Relaxed structures: Pbcm CaNb2O4(100) on Pnma SrZrO3(010)

1 cell of CaNb2O4(100) on 2 of SrZrO3(010), with [001] along [001]; the film is strained by −0.8% and −1.9% in the plane and +0.6% along its normal. The learned potential PET-MAD placed the film on the substrate, for up to three pairs of terminations. DFT then relaxed up to 6 Å on each side of the interface, with the rest of the substrate held and the rest of the film rigid, and the same atoms of each slab alone.

The interface (20 Ca, 40 Nb, 140 O, 20 Sr and 20 Zr atoms), relaxed in r2SCAN+rVV10:
240
Lattice="5.782 0 0 0 11.6516 0 0 0 60.48" pbc="T T F"
O 3.272 2.736 6.653
O 5.402 5.648 6.652
O 3.272 8.562 6.653
O 5.402 11.474 6.652
Sr 3.007 0.238 6.796
Sr 5.671 3.154 6.801
Sr 3.007 6.064 6.796
Sr 5.671 8.98 6.801
O 1.163 1.737 8.399
O 1.73 4.651 8.398
O 1.163 7.563 8.399
O 1.73 10.476 8.398
Zr 0.014 0.02 8.652
Zr 2.879 2.931 8.653
Zr 0.014 5.846 8.652
Zr 2.879 8.757 8.653
O 4.058 1.171 8.953
O 4.616 4.085 8.954
O 4.058 6.997 8.953
O 4.616 9.91 8.954
O 0.414 0.118 10.749
O 2.478 3.032 10.749
O 0.414 5.944 10.749
O 2.478 8.858 10.749
Sr 5.761 2.729 10.764
Sr 2.914 5.641 10.763
Sr 5.761 8.555 10.764
Sr 2.914 11.466 10.763
O 4.118 1.238 12.474
O 4.555 4.151 12.474
O 4.118 7.064 12.474
O 4.555 9.977 12.474
Zr 0 0 12.787
Zr 2.891 2.913 12.787
Zr 0 5.826 12.787
Zr 2.891 8.739 12.787
O 1.227 1.675 13.1
O 1.664 4.588 13.1
O 1.227 7.5 13.1
O 1.664 10.413 13.1
Sr 2.855 0.178 14.838
O 3.312 2.806 14.838
Sr 0.036 3.091 14.838
O 5.361 5.718 14.838
Sr 2.855 6.004 14.838
O 3.312 8.631 14.838
Sr 0.036 8.917 14.838
O 5.361 11.544 14.838
O 1.227 1.675 16.576
O 1.664 4.588 16.576
O 1.227 7.5 16.576
O 1.664 10.413 16.576
Zr 0 0 16.889
Zr 2.891 2.913 16.889
Zr 0 5.826 16.889
Zr 2.891 8.739 16.889
O 4.118 1.238 17.202
O 4.555 4.151 17.202
O 4.118 7.064 17.202
O 4.555 9.977 17.202
O 0.42 0.107 18.94
Sr 5.746 2.735 18.94
O 2.47 3.02 18.94
Sr 2.927 5.648 18.94
O 0.42 5.933 18.94
Sr 5.746 8.561 18.94
O 2.47 8.846 18.94
Sr 2.927 11.474 18.94
O 4.148 7.066 20.639
O 4.518 10.018 20.602
O 4.118 1.257 20.697
O 4.58 4.146 20.72
Zr 2.888 2.948 20.956
Zr 0.025 5.841 21.029
Zr 2.897 8.714 20.95
Zr 5.773 11.613 20.962
O 1.71 4.61 21.316
O 1.208 7.539 21.257
O 1.653 10.424 21.28
O 1.231 1.675 21.351
Sr 2.783 0.279 22.929
O 3.358 8.546 22.94
O 5.235 11.454 23.048
O 3.307 2.867 23.064
Sr 0.078 3.182 23.109
O 5.534 5.787 23.112
Sr 0.09 8.663 23.171
Sr 2.948 5.971 23.282
O 1.591 10.412 24.54
O 1.286 1.563 24.735
Zr 5.71 0.026 24.938
O 1.571 4.45 24.878
Zr 3.015 9.053 24.869
Zr 2.954 2.892 24.998
O 1.528 7.428 24.991
O 4.416 7.254 25.119
O 4.135 1.239 25.299
O 4.449 4.255 25.315
Zr 0.026 5.776 25.335
O 4.741 9.88 25.602
Nb 1.682 7.954 27.055
Nb 4.534 8.065 27.066
O 0.132 6.472 27.459
O 3.101 6.623 27.788
O 0.288 9.158 27.987
O 3.119 9.2 28.051
Ca 3.145 4.774 29.341
Nb 0.231 7.679 29.504
Nb 3.122 7.805 29.542
Ca 0.242 10.738 29.531
O 1.707 0.607 30.346
O 4.559 0.607 30.349
O 1.686 3.24 30.315
O 4.584 3.24 30.321
O 1.712 6.378 30.325
O 4.536 6.377 30.328
O 1.628 9.035 30.428
O 4.624 9.045 30.418
Nb 0.242 1.878 31.087
Nb 3.133 1.967 31.086
Ca 0.242 4.851 31.265
Ca 3.13 10.602 31.275
Nb 1.681 7.7 32.074
Nb 4.576 7.702 32.072
O 0.242 0.614 32.773
O 3.132 0.666 32.75
O 0.242 3.136 32.762
O 3.132 3.181 32.786
O 0.238 6.392 32.907
O 3.13 6.453 32.929
O 0.239 8.964 32.929
O 3.129 9.017 32.899
Nb 1.687 1.892 33.622
Nb 4.577 1.892 33.622
Ca 3.131 4.757 34.407
Ca 0.242 10.679 34.41
Nb 0.241 7.662 34.581
Nb 3.132 7.773 34.582
O 1.723 0.565 35.334
O 4.544 0.564 35.333
O 1.649 3.22 35.329
O 4.612 3.219 35.329
O 1.722 6.389 35.435
O 4.542 6.388 35.434
O 1.65 9.047 35.431
O 4.613 9.046 35.43
Nb 0.241 1.837 36.183
Nb 3.132 1.947 36.183
Ca 0.242 4.853 36.357
Ca 3.132 10.584 36.356
Nb 1.687 7.718 37.142
Nb 4.577 7.717 37.142
O 3.134 0.636 37.849
O 0.239 3.147 37.842
O 0.243 0.586 37.867
O 3.131 3.199 37.862
O 0.243 6.41 37.982
O 3.134 6.461 38
O 0.239 8.974 37.998
O 3.13 9.024 37.978
Nb 1.687 1.892 38.703
Nb 4.577 1.892 38.703
Ca 3.131 4.757 39.487
Ca 0.242 10.679 39.49
Nb 0.241 7.662 39.662
Nb 3.132 7.773 39.663
O 1.723 0.565 40.414
O 4.544 0.564 40.414
O 1.649 3.22 40.41
O 4.612 3.219 40.41
O 1.722 6.389 40.516
O 4.542 6.388 40.515
O 1.65 9.047 40.512
O 4.613 9.046 40.511
Nb 0.241 1.837 41.263
Nb 3.132 1.947 41.264
Ca 0.242 4.853 41.438
Ca 3.132 10.584 41.436
Nb 1.687 7.718 42.223
Nb 4.577 7.717 42.223
O 0.243 0.586 42.948
O 3.134 0.636 42.93
O 0.239 3.147 42.923
O 3.131 3.199 42.942
O 0.243 6.41 43.063
O 3.134 6.461 43.08
O 0.239 8.974 43.079
O 3.13 9.024 43.059
Nb 1.687 1.892 43.784
Nb 4.577 1.892 43.784
Ca 3.131 4.757 44.568
Ca 0.242 10.679 44.571
Nb 0.241 7.662 44.743
Nb 3.132 7.773 44.744
O 1.723 0.565 45.495
O 4.544 0.564 45.495
O 1.649 3.22 45.491
O 4.612 3.219 45.491
O 1.722 6.389 45.597
O 4.542 6.388 45.596
O 1.65 9.047 45.593
O 4.613 9.046 45.592
Nb 0.241 1.837 46.344
Nb 3.132 1.947 46.344
Ca 0.242 4.853 46.519
Ca 3.132 10.584 46.517
Nb 1.687 7.718 47.304
Nb 4.577 7.717 47.304
O 0.241 0.584 48.02
O 3.133 0.635 48.02
O 0.24 3.148 48.015
O 3.131 3.201 48.016
O 0.243 6.419 48.147
O 3.135 6.464 48.146
O 0.241 8.972 48.146
O 3.131 9.016 48.144
Nb 1.687 1.894 48.857
Nb 4.577 1.894 48.857
Ca 3.131 4.77 49.643
Ca 0.241 10.671 49.645
Nb 0.241 7.67 49.802
Nb 3.132 7.771 49.802
O 1.719 0.579 50.591
O 4.545 0.578 50.59
O 1.652 3.211 50.586
O 4.609 3.212 50.587
O 1.703 6.395 50.585
O 4.561 6.397 50.586
O 1.67 9.044 50.586
O 4.59 9.047 50.585
Nb 0.24 1.857 51.417
Nb 3.131 1.933 51.417
Ca 0.241 4.938 51.531
Ca 3.131 10.502 51.535
O 3.133 0.562 53.15
O 0.239 3.231 53.149
O 0.241 0.6 53.166
O 3.131 3.192 53.159
Nb 1.687 1.899 53.823
Nb 4.577 1.899 53.824

The strained slab of Pbcm CaNb2O4(100) alone (20 Ca, 40 Nb and 80 O atoms), relaxed in r2SCAN+rVV10:
140
Lattice="5.782 0 0 0 11.6516 0 0 0 40.32" pbc="T T F"
Nb 1.697 7.698 6.797
Nb 4.588 7.698 6.797
O 0.252 6.416 7.5
O 3.143 8.98 7.5
O 3.143 6.383 7.554
O 0.252 9.012 7.555
Ca 3.143 4.694 9.102
Ca 0.252 10.701 9.103
Nb 0.252 7.655 9.207
Nb 3.143 7.74 9.207
O 1.709 0.554 10.032
O 4.577 0.554 10.032
O 1.686 3.189 10.032
O 4.599 3.189 10.032
O 1.735 6.372 10.065
O 4.551 6.373 10.065
O 1.66 9.022 10.065
O 4.626 9.022 10.065
Nb 0.252 1.827 10.786
Nb 3.143 1.916 10.786
Ca 0.252 4.824 10.967
Ca 3.143 10.57 10.968
Nb 1.697 7.697 11.767
Nb 4.588 7.697 11.767
O 0.252 0.589 12.479
O 3.143 0.636 12.454
O 0.252 3.108 12.454
O 3.143 3.155 12.478
O 0.252 6.388 12.597
O 3.143 6.442 12.624
O 0.252 8.952 12.624
O 3.143 9.006 12.597
Nb 1.698 1.872 13.319
Nb 4.588 1.872 13.319
Ca 3.142 4.737 14.104
Ca 0.253 10.659 14.107
Nb 0.252 7.642 14.278
Nb 3.143 7.753 14.279
O 1.734 0.545 15.031
O 4.555 0.544 15.03
O 1.66 3.199 15.026
O 4.623 3.199 15.026
O 1.733 6.369 15.133
O 4.553 6.368 15.132
O 1.661 9.027 15.128
O 4.624 9.026 15.127
Nb 0.252 1.817 15.88
Nb 3.142 1.927 15.88
Ca 0.253 4.832 16.054
Ca 3.143 10.564 16.053
Nb 1.698 7.698 16.839
Nb 4.588 7.697 16.839
O 3.145 0.616 17.546
O 0.25 3.127 17.539
O 0.253 0.566 17.564
O 3.142 3.179 17.559
O 0.254 6.39 17.68
O 3.144 6.441 17.697
O 0.25 8.954 17.696
O 3.141 9.004 17.675
Nb 1.698 1.872 18.4
Nb 4.588 1.872 18.4
Ca 3.142 4.737 19.184
Ca 0.253 10.659 19.188
Nb 0.252 7.642 19.359
Nb 3.143 7.753 19.36
O 1.734 0.545 20.111
O 4.555 0.544 20.111
O 1.66 3.199 20.107
O 4.623 3.199 20.107
O 1.733 6.369 20.213
O 4.553 6.368 20.212
O 1.661 9.027 20.209
O 4.624 9.026 20.208
Nb 0.252 1.817 20.96
Nb 3.142 1.927 20.961
Ca 0.253 4.832 21.135
Ca 3.143 10.564 21.134
Nb 1.698 7.698 21.92
Nb 4.588 7.697 21.92
O 0.253 0.566 22.645
O 3.145 0.616 22.627
O 0.25 3.127 22.62
O 3.142 3.179 22.64
O 0.254 6.39 22.76
O 3.144 6.441 22.777
O 0.25 8.954 22.776
O 3.141 9.004 22.756
Nb 1.698 1.872 23.481
Nb 4.588 1.872 23.481
Ca 3.142 4.737 24.265
Ca 0.253 10.659 24.268
Nb 0.252 7.642 24.44
Nb 3.143 7.753 24.441
O 1.734 0.545 25.192
O 4.555 0.544 25.192
O 1.66 3.199 25.188
O 4.623 3.199 25.188
O 1.733 6.369 25.294
O 4.553 6.368 25.293
O 1.661 9.027 25.29
O 4.624 9.026 25.289
Nb 0.252 1.817 26.041
Nb 3.142 1.927 26.042
Ca 0.253 4.832 26.216
Ca 3.143 10.564 26.214
Nb 1.698 7.698 27.001
Nb 4.588 7.697 27.001
O 0.252 0.564 27.717
O 3.144 0.615 27.717
O 0.251 3.128 27.712
O 3.142 3.181 27.714
O 0.254 6.399 27.844
O 3.146 6.444 27.844
O 0.252 8.952 27.843
O 3.142 8.996 27.841
Nb 1.698 1.873 28.554
Nb 4.588 1.874 28.554
Ca 3.142 4.749 29.34
Ca 0.252 10.651 29.342
Nb 0.252 7.65 29.499
Nb 3.143 7.75 29.499
O 1.729 0.559 30.288
O 4.556 0.558 30.287
O 1.663 3.191 30.283
O 4.62 3.192 30.284
O 1.714 6.375 30.282
O 4.572 6.377 30.283
O 1.681 9.024 30.283
O 4.601 9.027 30.282
Nb 0.251 1.837 31.114
Nb 3.142 1.912 31.114
Ca 0.252 4.918 31.228
Ca 3.142 10.482 31.232
O 3.144 0.542 32.847
O 0.25 3.211 32.846
O 0.252 0.58 32.863
O 3.142 3.172 32.856
Nb 1.698 1.879 33.52
Nb 4.588 1.879 33.521

The interface (20 Ca, 40 Nb, 140 O, 20 Sr and 20 Zr atoms), relaxed in r2SCAN+rVV10:
240
Lattice="5.782 0 0 0 11.6516 0 0 0 60.48" pbc="T T F"
O 3.272 2.736 6.733
O 5.402 5.648 6.732
O 3.272 8.562 6.733
O 5.402 11.474 6.732
Sr 3.007 0.238 6.877
Sr 5.671 3.154 6.881
Sr 3.007 6.064 6.877
Sr 5.671 8.98 6.881
O 1.163 1.737 8.479
O 1.73 4.651 8.478
O 1.163 7.563 8.479
O 1.73 10.476 8.478
Zr 0.014 0.02 8.733
Zr 2.879 2.931 8.733
Zr 0.014 5.846 8.733
Zr 2.879 8.757 8.733
O 4.058 1.171 9.034
O 4.616 4.085 9.035
O 4.058 6.997 9.034
O 4.616 9.91 9.035
O 0.414 0.118 10.829
Sr 5.761 2.729 10.844
O 2.478 3.032 10.83
Sr 2.914 5.641 10.843
O 0.414 5.944 10.829
Sr 5.761 8.555 10.844
O 2.478 8.858 10.83
Sr 2.914 11.466 10.843
O 4.118 1.238 12.555
O 4.555 4.151 12.555
O 4.118 7.064 12.555
O 4.555 9.977 12.555
Zr 0 0 12.868
Zr 2.891 2.913 12.868
Zr 0 5.826 12.868
Zr 2.891 8.739 12.868
O 1.227 1.675 13.181
O 1.664 4.588 13.181
O 1.227 7.5 13.181
O 1.664 10.413 13.181
Sr 2.855 0.178 14.919
O 3.312 2.806 14.919
Sr 0.036 3.091 14.919
O 5.361 5.718 14.919
Sr 2.855 6.004 14.919
O 3.312 8.631 14.919
Sr 0.036 8.917 14.919
O 5.361 11.544 14.919
O 1.227 1.675 16.656
O 1.664 4.588 16.656
O 1.227 7.5 16.656
O 1.664 10.413 16.656
Zr 0 0 16.969
Zr 2.891 2.913 16.969
Zr 0 5.826 16.969
Zr 2.891 8.739 16.969
O 4.118 1.238 17.282
O 4.555 4.151 17.282
O 4.118 7.064 17.282
O 4.555 9.977 17.282
O 0.42 0.107 19.02
Sr 5.746 2.735 19.02
O 2.47 3.02 19.02
Sr 2.927 5.648 19.02
O 0.42 5.933 19.02
Sr 5.746 8.561 19.02
O 2.47 8.846 19.02
Sr 2.927 11.474 19.02
O 4.146 7.067 20.727
O 4.527 10.02 20.686
O 4.13 1.268 20.782
O 4.573 4.149 20.761
Zr 2.899 2.954 21.037
Zr 2.894 8.726 21.032
Zr 5.779 11.618 21.041
Zr 0.013 5.835 21.103
O 1.254 1.672 21.436
O 1.698 4.602 21.387
O 1.22 7.514 21.381
O 1.655 10.426 21.364
Sr 2.794 0.301 23.036
O 3.362 8.582 23.002
O 5.259 11.508 23.123
O 3.338 2.928 23.169
Sr 0.103 3.145 23.162
O 5.457 5.689 23.18
Sr 2.91 6.013 23.281
Sr 0.076 8.72 23.251
O 1.592 10.449 24.629
O 1.29 1.594 24.871
O 1.569 4.464 24.89
Zr 2.998 9.06 24.937
Zr 5.703 0.055 25.027
O 1.523 7.416 24.991
Zr 2.959 2.938 25.11
O 4.434 7.264 25.139
O 4.112 1.247 25.348
Zr 0.019 5.777 25.355
O 4.743 9.897 25.62
O 4.44 4.251 25.69
Nb 1.726 7.913 27.08
Nb 4.585 8.101 27.081
O 0.139 6.422 27.493
O 3.183 6.654 27.787
O 0.365 9.211 27.942
O 3.162 9.248 28.018
Ca 4.455 4.893 28.717
Ca 1.749 10.747 28.933
Nb 0.293 7.787 29.547
Nb 3.182 7.831 29.569
O 4.641 3.267 30.221
O 4.648 0.717 30.296
O 1.753 0.755 30.288
O 1.769 3.281 30.274
O 4.632 6.469 30.315
O 1.739 6.536 30.372
O 1.72 9.104 30.41
O 4.651 9.056 30.414
Nb 0.303 2.011 31.011
Nb 3.204 2.007 31.017
Ca 1.743 4.824 31.85
Ca 4.645 10.793 31.856
Nb 4.637 7.743 32.042
Nb 1.742 7.834 32.053
O 0.339 0.685 32.751
O 3.163 0.683 32.754
O 0.268 3.291 32.757
O 3.231 3.29 32.76
O 0.332 6.472 32.887
O 3.161 6.476 32.886
O 0.271 9.119 32.883
O 3.221 9.118 32.879
Nb 4.641 1.926 33.617
Nb 1.749 2.036 33.617
Ca 4.641 4.942 33.791
Ca 1.749 10.673 33.79
Nb 0.304 7.807 34.576
Nb 3.194 7.807 34.576
O 1.751 0.726 35.284
O 4.642 0.676 35.301
O 4.638 3.237 35.277
O 1.748 3.289 35.296
O 4.642 6.5 35.417
O 1.751 6.551 35.434
O 1.747 9.114 35.413
O 4.638 9.064 35.433
Nb 0.304 1.982 36.137
Nb 3.194 1.982 36.137
Ca 1.748 4.846 36.922
Ca 4.641 10.769 36.925
Nb 4.64 7.752 37.096
Nb 1.749 7.863 37.097
O 0.34 0.655 37.849
O 3.161 0.654 37.848
O 0.266 3.309 37.844
O 3.229 3.308 37.844
O 3.159 6.478 37.95
O 0.267 9.136 37.946
O 3.23 9.136 37.945
O 0.34 6.479 37.951
Nb 4.641 1.926 38.698
Nb 1.749 2.036 38.698
Ca 4.641 4.942 38.872
Ca 1.749 10.673 38.871
Nb 0.304 7.807 39.657
Nb 3.194 7.807 39.657
O 1.751 0.726 40.365
O 4.642 0.676 40.382
O 4.638 3.237 40.357
O 1.748 3.289 40.377
O 4.642 6.5 40.498
O 1.751 6.551 40.515
O 1.747 9.114 40.494
O 4.638 9.064 40.514
Nb 0.304 1.982 41.218
Nb 3.194 1.982 41.218
Ca 1.748 4.846 42.002
Ca 4.641 10.769 42.006
Nb 4.64 7.752 42.177
Nb 1.749 7.863 42.178
O 0.34 0.655 42.929
O 3.161 0.654 42.929
O 0.266 3.309 42.925
O 3.229 3.308 42.925
O 0.34 6.479 43.031
O 3.159 6.478 43.03
O 0.267 9.136 43.027
O 3.23 9.136 43.026
Nb 4.641 1.926 43.779
Nb 1.749 2.036 43.779
Ca 4.641 4.942 43.953
Ca 1.749 10.673 43.952
Nb 0.304 7.807 44.738
Nb 3.194 7.807 44.738
O 1.751 0.726 45.445
O 4.638 3.237 45.438
O 4.642 0.676 45.463
O 1.748 3.289 45.458
O 4.642 6.5 45.578
O 1.751 6.551 45.596
O 1.747 9.114 45.574
O 4.638 9.064 45.595
Nb 0.304 1.982 46.299
Nb 3.194 1.982 46.299
Ca 1.748 4.846 47.083
Ca 4.641 10.769 47.086
Nb 4.64 7.752 47.258
Nb 1.749 7.863 47.259
O 0.334 0.657 48.001
O 3.167 0.656 48
O 0.273 3.308 47.997
O 3.225 3.309 47.998
O 0.334 6.493 48.117
O 3.168 6.493 48.116
O 0.277 9.124 48.114
O 3.222 9.124 48.114
Nb 4.64 1.937 48.836
Nb 1.749 2.03 48.836
Ca 4.642 4.952 49.034
Ca 1.75 10.67 49.034
Nb 0.302 7.812 49.822
Nb 3.193 7.812 49.822
O 1.75 0.734 50.523
O 4.641 0.688 50.525
O 4.639 3.235 50.517
O 1.749 3.282 50.52
O 1.748 6.54 50.57
O 4.636 6.541 50.57
O 1.744 9.082 50.573
O 4.637 9.085 50.568
Nb 0.304 1.986 51.343
Nb 3.195 1.985 51.343
Ca 1.756 4.917 52.022
Ca 4.642 10.704 52.028
O 0.264 0.636 53.098
O 3.24 0.637 53.097
O 0.348 3.335 53.094
O 3.154 3.333 53.093
Nb 1.75 1.945 53.784
Nb 4.643 2.03 53.785

The strained slab of Pbcm CaNb2O4(100) alone (20 Ca, 40 Nb and 80 O atoms), relaxed in r2SCAN+rVV10:
140
Lattice="5.782 0 0 0 11.6516 0 0 0 40.32" pbc="T T F"
Nb 1.761 7.799 6.812
Nb 4.652 7.879 6.812
O 0.273 6.505 7.551
O 3.248 6.505 7.551
O 0.358 9.173 7.552
O 3.164 9.173 7.552
Ca 4.652 4.933 8.566
Ca 1.761 10.745 8.567
Nb 0.316 7.839 9.251
Nb 3.206 7.839 9.251
O 4.652 0.735 10.013
O 1.761 0.75 9.986
O 1.761 3.292 10.013
O 4.652 3.276 9.985
O 4.652 6.543 10.076
O 1.761 6.593 10.103
O 1.761 9.135 10.076
O 4.652 9.084 10.103
Nb 0.316 2.013 10.741
Nb 3.207 2.013 10.741
Ca 1.761 4.854 11.571
Ca 4.652 10.823 11.571
Nb 4.652 7.795 11.764
Nb 1.761 7.883 11.764
O 0.349 0.708 12.479
O 3.173 0.708 12.479
O 0.282 3.318 12.478
O 3.24 3.318 12.479
O 0.346 6.518 12.599
O 3.177 6.518 12.599
O 0.286 9.16 12.599
O 3.236 9.159 12.599
Nb 4.652 1.958 13.339
Nb 1.761 2.068 13.339
Ca 4.653 4.974 13.513
Ca 1.761 10.705 13.512
Nb 0.316 7.839 14.298
Nb 3.206 7.839 14.298
O 4.654 0.708 15.023
O 1.763 0.758 15.006
O 1.76 3.32 15.018
O 4.65 3.268 14.998
O 4.654 6.532 15.139
O 1.759 9.146 15.135
O 1.763 6.583 15.156
O 4.65 9.096 15.155
Nb 0.316 2.014 15.859
Nb 3.206 2.014 15.859
Ca 1.76 4.878 16.644
Ca 4.653 10.8 16.647
Nb 4.652 7.784 16.818
Nb 1.761 7.894 16.819
O 0.352 0.686 17.571
O 3.173 0.686 17.57
O 0.278 3.341 17.566
O 3.241 3.34 17.566
O 0.351 6.51 17.672
O 3.171 6.51 17.672
O 0.279 9.168 17.668
O 3.242 9.168 17.667
Nb 4.652 1.958 18.42
Nb 1.761 2.068 18.42
Ca 4.653 4.974 18.594
Ca 1.761 10.705 18.593
Nb 0.316 7.839 19.379
Nb 3.206 7.839 19.379
O 4.654 0.708 20.104
O 1.763 0.758 20.086
O 1.76 3.32 20.099
O 4.65 3.268 20.079
O 4.654 6.532 20.22
O 1.763 6.583 20.237
O 1.759 9.146 20.215
O 4.65 9.096 20.236
Nb 0.316 2.014 20.94
Nb 3.206 2.014 20.94
Ca 1.76 4.878 21.724
Ca 4.653 10.8 21.727
Nb 4.652 7.784 21.899
Nb 1.761 7.894 21.9
O 0.278 3.341 22.647
O 3.241 3.34 22.647
O 0.352 0.686 22.651
O 3.173 0.686 22.651
O 0.279 9.168 22.749
O 3.242 9.168 22.748
O 0.351 6.51 22.753
O 3.171 6.51 22.752
Nb 4.652 1.958 23.5
Nb 1.761 2.068 23.501
Ca 4.653 4.974 23.675
Ca 1.761 10.705 23.674
Nb 0.316 7.839 24.46
Nb 3.206 7.839 24.46
O 4.654 0.708 25.185
O 1.763 0.758 25.167
O 1.76 3.32 25.179
O 4.65 3.268 25.16
O 4.654 6.532 25.3
O 1.763 6.583 25.317
O 1.759 9.146 25.296
O 4.65 9.096 25.316
Nb 0.316 2.014 26.021
Nb 3.206 2.014 26.021
Ca 1.76 4.878 26.805
Ca 4.653 10.8 26.808
Nb 4.652 7.784 26.98
Nb 1.761 7.894 26.981
O 0.346 0.689 27.723
O 3.179 0.688 27.722
O 0.285 3.34 27.719
O 3.237 3.34 27.72
O 0.345 6.525 27.839
O 3.18 6.525 27.838
O 0.288 9.155 27.836
O 3.234 9.156 27.836
Nb 4.652 1.969 28.558
Nb 1.761 2.061 28.558
Ca 4.654 4.984 28.755
Ca 1.762 10.702 28.756
Nb 0.314 7.844 29.544
Nb 3.205 7.843 29.544
O 4.653 0.719 30.247
O 1.762 0.765 30.245
O 1.761 3.314 30.242
O 4.651 3.267 30.238
O 1.759 6.572 30.291
O 4.648 6.573 30.292
O 1.756 9.114 30.295
O 4.649 9.117 30.29
Nb 0.316 2.018 31.065
Nb 3.207 2.017 31.065
Ca 1.768 4.949 31.744
Ca 4.654 10.736 31.75
O 0.276 0.668 32.82
O 3.252 0.668 32.819
O 0.36 3.367 32.816
O 3.165 3.365 32.815
Nb 1.762 1.977 33.506
Nb 4.655 2.062 33.507
